Relaxed structures: Pd3AuP8

One point defect at a time was put into Pd3AuP8: P vacancy (next to 1 Au, 1 P and 2 Pd); Pd vacancy; O interstitial. The perfect cell has 24 atoms. Its lattice was held, and the atoms relaxed.

Pd3AuP8 (R-3), relaxed in r2SCAN+D3(BJ):
{"group": "R-3", "cell": {"a": 8.143, "c": 10.015}, "sites": [["Au", "3b", 0, 0, 0.5], ["P", "6c", 0, 0, 0.1091], ["P", "18f", 0.0202, 0.2654, 0.3672], ["Pd", "9d", 0, 0.5, 0.5]]}

A neutral P vacancy (next to 1 Au, 1 P and 2 Pd) in Pd3AuP8 (R-3), 24-atom cell, relaxed in r2SCAN:
23
Lattice="-4.0953 7.0932 0 8.1905 0 0 4.0953 2.3644 -6.7085" pbc="T T T"
P 2.913 5.351 -6.374
P 6.191 6.943 -6.36
P 3.205 8.982 -6.371
P 4.107 2.392 -5.61
Pd 10.226 3.54 -5.064
Pd 6.151 3.569 -5.036
Pd 0.018 7.109 -5.043
Au 4.104 7.077 -5.011
P 8.201 4.745 -4.455
P 9.399 1.762 -3.689
P 2.024 7.239 -3.687
P 4.764 5.059 -3.582
P 6.169 2.235 -3.018
P -1.158 7.739 -3.025
P 0.047 4.735 -2.285
Pd 0.003 2.374 -1.684
Au 4.107 2.374 -1.687
Pd -2.032 5.914 -1.698
Pd 2.047 5.931 -1.649
P 4.101 7.096 -1.097
P 2.034 2.543 -0.38
P 5.267 4.109 -0.379
P 5.048 0.43 -0.305

A neutral P vacancy (next to 1 Au, 1 P and 2 Pd) in Pd3AuP8 (R-3), 24-atom cell, relaxed in PBEsol:
23
Lattice="-4.058 7.0286 0 8.116 0 0 4.058 2.3429 -6.6622" pbc="T T T"
P 2.9 5.295 -6.323
P 6.137 6.895 -6.316
P 3.167 8.904 -6.332
P 4.069 2.369 -5.559
Pd 6.095 3.534 -5.006
Pd 10.14 3.514 -5.018
Pd 0.017 7.044 -5.008
Au 4.067 7.019 -4.98
P 8.125 4.7 -4.436
P 9.301 1.755 -3.666
P 2.004 7.158 -3.665
P 4.694 4.994 -3.544
P 6.115 2.23 -2.997
P -1.139 7.657 -3.001
P 0.044 4.692 -2.255
Pd 0 2.351 -1.671
Au 4.069 2.355 -1.677
Pd -2.012 5.861 -1.682
Pd 2.037 5.868 -1.65
P 4.064 7.029 -1.104
P 2.011 2.503 -0.376
P 5.21 4.082 -0.374
P 5.03 0.445 -0.317

A neutral P vacancy (next to 1 Au, 1 P and 2 Pd) in Pd3AuP8 (R-3), 24-atom cell, relaxed in r2SCAN+D3(BJ):
23
Lattice="-4.0715 7.0521 0 8.1431 0 0 4.0715 2.3507 -6.6766" pbc="T T T"
P 2.899 5.321 -6.342
P 6.154 6.905 -6.329
P 3.187 8.932 -6.344
P 4.084 2.378 -5.58
Pd 6.114 3.547 -5.014
Pd 10.172 3.525 -5.032
Au 4.08 7.038 -4.988
Pd 0.017 7.068 -5.019
P 8.154 4.717 -4.436
P 9.341 1.753 -3.671
P 2.012 7.193 -3.671
P 4.718 5.022 -3.56
P 6.132 2.226 -3.004
P -1.15 7.693 -3.01
P 0.047 4.706 -2.272
Pd 0.002 2.36 -1.675
Au 4.081 2.364 -1.682
Pd -2.02 5.88 -1.689
Pd 2.042 5.889 -1.648
P 4.078 7.054 -1.094
P 2.022 2.525 -0.379
P 5.233 4.088 -0.377
P 5.03 0.432 -0.307

A neutral Pd vacancy in Pd3AuP8 (R-3), 24-atom cell, relaxed in r2SCAN:
23
Lattice="-4.0953 7.0932 0 8.1905 0 0 4.0953 2.3644 -6.7085" pbc="T T T"
P 2.86 5.403 -6.381
P 3.185 8.977 -6.369
P 6.31 6.989 -6.328
P 4.075 2.332 -5.593
Pd 2.048 3.547 -5.031
Pd 6.143 3.547 -5.031
Au 4.095 7.093 -5.031
P 8.21 4.762 -4.47
P 9.426 1.69 -3.682
P 5.006 5.209 -3.693
P 1.88 7.197 -3.735
P -1.083 7.698 -3.062
P 6.179 2.152 -3.044
P 3.182 4.255 -3.018
P -0.003 4.731 -2.306
Pd 0 2.364 -1.677
Au 4.095 2.364 -1.677
Pd -2.048 5.911 -1.677
Pd 2.048 5.911 -1.677
P 4.099 7.091 -1.048
P 5.009 0.474 -0.336
P 2.011 2.577 -0.311
P 5.178 4.124 -0.292

A neutral Pd vacancy in Pd3AuP8 (R-3), 24-atom cell, relaxed in PBEsol:
23
Lattice="-4.058 7.0286 0 8.116 0 0 4.058 2.3429 -6.6622" pbc="T T T"
P 2.831 5.356 -6.331
P 6.342 6.962 -6.256
P 3.139 8.885 -6.319
P 4.033 2.271 -5.523
Pd 2.029 3.514 -4.997
Pd 6.087 3.514 -4.997
Au 4.058 7.029 -4.997
P 8.14 4.758 -4.47
P 9.343 1.673 -3.662
P 4.977 5.172 -3.674
P 1.774 7.095 -3.737
P -1.016 7.597 -3.064
P 6.12 2.134 -3.028
P 3.141 4.214 -2.998
P -0.003 4.687 -2.278
Pd 0 2.343 -1.666
Au 4.058 2.343 -1.666
Pd -2.029 5.857 -1.666
Pd 2.029 5.857 -1.666
P 4.061 7.027 -1.053
P 4.975 0.472 -0.333
P 1.996 2.552 -0.303
P 5.074 4.117 -0.267

A neutral Pd vacancy in Pd3AuP8 (R-3), 24-atom cell, relaxed in r2SCAN+D3(BJ):
23
Lattice="-4.0715 7.0521 0 8.1431 0 0 4.0715 2.3507 -6.6766" pbc="T T T"
P 2.843 5.373 -6.349
P 6.3 6.957 -6.287
P 3.162 8.922 -6.337
P 4.05 2.301 -5.559
Pd 2.036 3.526 -5.007
Pd 6.107 3.526 -5.007
Au 4.072 7.052 -5.007
P 8.164 4.752 -4.456
P 9.371 1.679 -3.666
P 4.981 5.182 -3.678
P 1.843 7.147 -3.728
P -1.062 7.645 -3.058
P 6.141 2.14 -3.03
P 3.162 4.23 -3.004
P -0.003 4.703 -2.293
Pd 0 2.351 -1.669
Au 4.072 2.351 -1.669
Pd -2.036 5.877 -1.669
Pd 2.036 5.877 -1.669
P 4.075 7.05 -1.046
P 4.982 0.472 -0.334
P 2.002 2.561 -0.308
P 5.133 4.108 -0.28

A neutral O interstitial in Pd3AuP8 (R-3), 24-atom cell, relaxed in r2SCAN:
{"group": "P-1", "cell": {"a": 8.191, "b": 8.191, "c": 8.208, "alpha": 60.07, "beta": 60.07, "gamma": 60.0}, "sites": [["Au", "2i", 0.2577, 0.7467, 0.7438], ["O", "1a", 0, 0, 0], ["P", "2i", 0.0481, 0.062, 0.5534], ["P", "2i", 0.052, 0.5565, 0.3365], ["P", "2i", 0.0591, 0.3365, 0.0515], ["P", "2i", 0.2325, 0.9264, 0.9266], ["P", "2i", 0.3377, 0.5504, 0.5504], ["P", "2i", 0.4351, 0.1639, 0.4517], ["P", "2i", 0.4417, 0.946, 0.1644], ["P", "2i", 0.4455, 0.4404, 0.9501], ["Pd", "2i", 0.2467, 0.2509, 0.2515], ["Pd", "2i", 0.2586, 0.7452, 0.2499], ["Pd", "2i", 0.2589, 0.2497, 0.7473]]}

A neutral O interstitial in Pd3AuP8 (R-3), 24-atom cell, relaxed in PBEsol:
{"group": "P-1", "cell": {"a": 8.116, "b": 8.116, "c": 8.145, "alpha": 60.12, "beta": 60.12, "gamma": 60.0}, "sites": [["Au", "2i", 0.2568, 0.7469, 0.7435], ["O", "1a", 0, 0, 0], ["P", "2i", 0.0487, 0.0635, 0.5534], ["P", "2i", 0.0526, 0.557, 0.3347], ["P", "2i", 0.0605, 0.3344, 0.0518], ["P", "2i", 0.2365, 0.925, 0.9254], ["P", "2i", 0.3354, 0.551, 0.5507], ["P", "2i", 0.4341, 0.1661, 0.4511], ["P", "2i", 0.4411, 0.9453, 0.1663], ["P", "2i", 0.445, 0.4392, 0.9496], ["Pd", "2i", 0.2475, 0.2506, 0.2512], ["Pd", "2i", 0.2575, 0.7448, 0.2509], ["Pd", "2i", 0.258, 0.2507, 0.7475]]}

A neutral O interstitial in Pd3AuP8 (R-3), 24-atom cell, relaxed in r2SCAN+D3(BJ):
{"group": "P-1", "cell": {"a": 8.143, "b": 8.143, "c": 8.166, "alpha": 90.0, "beta": 119.91, "gamma": 120.0}, "sites": [["Au", "2i", 0.4906, 0.2426, 0.7438], ["O", "1c", 0, 0.5, 0], ["P", "2i", 0.1011, 0.1627, 0.5505], ["P", "2i", 0.1071, 0.5521, 0.6638], ["P", "2i", 0.1107, 0.0584, 0.1648], ["P", "2i", 0.1478, 0.7335, 0.0737], ["P", "2i", 0.3841, 0.935, 0.5484], ["P", "2i", 0.3843, 0.5483, 0.4465], ["P", "2i", 0.3876, 0.4407, 0.0516], ["P", "2i", 0.3901, 0.0546, 0.95], ["Pd", "2i", 0.0026, 0.7586, 0.2526], ["Pd", "2i", 0.0047, 0.7582, 0.7498], ["Pd", "2i", 0.4976, 0.7468, 0.7485]]}
